Relaxed crystal structures

La2IrZn3 (Cm), relaxed in r2SCAN:
{"group": "Cm", "cell": {"a": 10.294, "b": 4.425, "c": 7.285, "beta": 129.06}, "sites": [["La", "2a", 0, 0, 0], ["La", "2a", 0.1088, 0, 0.6049], ["Ir", "2a", 0.4059, 0, 0.6333], ["Zn", "2a", 0.3779, 0, 0.2238], ["Zn", "2a", 0.7156, 0, 0.028], ["Zn", "2a", 0.7336, 0, 0.4153]]}

MgRhZn2 (Fm-3m), relaxed in r2SCAN:
{"group": "Fm-3m", "cell": {"a": 6.13}, "sites": [["Mg", "4a", 0, 0, 0], ["Rh", "4b", 0.5, 0.5, 0.5], ["Zn", "8c", 0.25, 0.25, 0.25]]}

Zr2Zn3Ga (R-3m), relaxed in r2SCAN:
{"group": "R-3m", "cell": {"a": 5.151, "c": 13.037}, "sites": [["Zr", "6c", 0, 0, 0.3726], ["Ga", "3a", 0, 0, 0], ["Zn", "9d", 0.5, 0, 0.5]]}

YAg2Zn3 (P6/mmm), relaxed in r2SCAN:
{"group": "P6/mmm", "cell": {"a": 5.294, "c": 4.429}, "sites": [["Y", "1a", 0, 0, 0], ["Ag", "2c", "1/3", "2/3", 0], ["Zn", "3g", 0.5, 0, 0.5]]}

SmPt2Zn3 (P6/mmm), relaxed in r2SCAN:
{"group": "P6/mmm", "cell": {"a": 5.333, "c": 4.231}, "sites": [["Sm", "1a", 0, 0, 0], ["Pt", "2c", "1/3", "2/3", 0], ["Zn", "3g", 0.5, 0, 0.5]]}

Sr2PtZn3 (Cm), relaxed in r2SCAN:
{"group": "Cm", "cell": {"a": 11.287, "b": 4.247, "c": 7.396, "beta": 126.81}, "sites": [["Sr", "2a", 0, 0, 0], ["Sr", "2a", 0.1373, 0, 0.6032], ["Pt", "2a", 0.4402, 0, 0.6353], ["Zn", "2a", 0.3588, 0, 0.2221], ["Zn", "2a", 0.7092, 0, -0.0001], ["Zn", "2a", 0.7909, 0, 0.4146]]}
